TiV2Co (Immm)

TiV2Co was built from TiV2Cr (Immm; itself a constructed crystal) by replacing Cr by Co.

Method
The DFT code relaxed the cell in r2SCAN, with the DFT code's soft PAW datasets, plane waves to 500 eV, Gaussian smearing of 0.1 eV. A copy was also relaxed with the hybrid HSE06 and PBEsol.

Computing times, on virtual CPUs of a shared AMD EPYC server
Method | k-points | One run
r2SCAN | 14×14×14 | 94 s on 1 CPU
PBEsol | 14×14×14 | 57 s on 1 CPU
r2SCAN+rVV10 | 14×14×14 | 54 s on 1 CPU
HSE06 | 11×11×11 | 40 s on 8 CPUs
One run is the wall time to compute the 4-atom cell from scratch, at fixed geometry with those k-points, plus any analysis of its bands, orbitals and charges, which differs between methods.

A machine-learned potential finds that this structure, once disturbed, distorts and gains at least 6 meV per atom. The properties listed below are for a state with no moment on Co. HSE06 tends to make a metal's bands too wide and its moments too large, so a GGA is often nearer to measurement. The density of states is a broadened average over interpolated bands, and can be 20% or more from the value at the Fermi level itself.

Structure
The crystal is orthorhombic (Immm). Its primitive cell in extended XYZ format, in Å:
4
Lattice="-2.9914 0 0 0 3.9883 0 1.4957 -1.9941 -4.3837" pbc="T T T"
Ti 0 0 0
V 0 1.994 -2.134
V -1.496 0 -2.25
Co -1.496 1.994 0

Properties
Property | Method and value
Formation energy (eV/atom) | r2SCAN gives −0.125, HSE06 gives −0.061, PBEsol gives −0.178
Volume per atom (Å³) | r2SCAN gives 13.08, HSE06 gives 12.93, PBEsol gives 12.79
Bulk modulus (GPa) | r2SCAN gives 193, PBEsol gives 196
Density of states at E_F (states/eV per atom) | r2SCAN gives 0.81, HSE06 gives 0.48, PBEsol gives 0.97
Shear modulus (GPa) | r2SCAN gives 76, PBEsol gives 69
Debye temperature from elasticity (K) | r2SCAN gives 479, PBEsol gives 458

It has no band gap in r2SCAN, and the states at the Fermi level are mainly V d and Co d. It has none in HSE06 either.

Stability
At 0 K, PBEsol finds no imaginary vibration at the zone centre.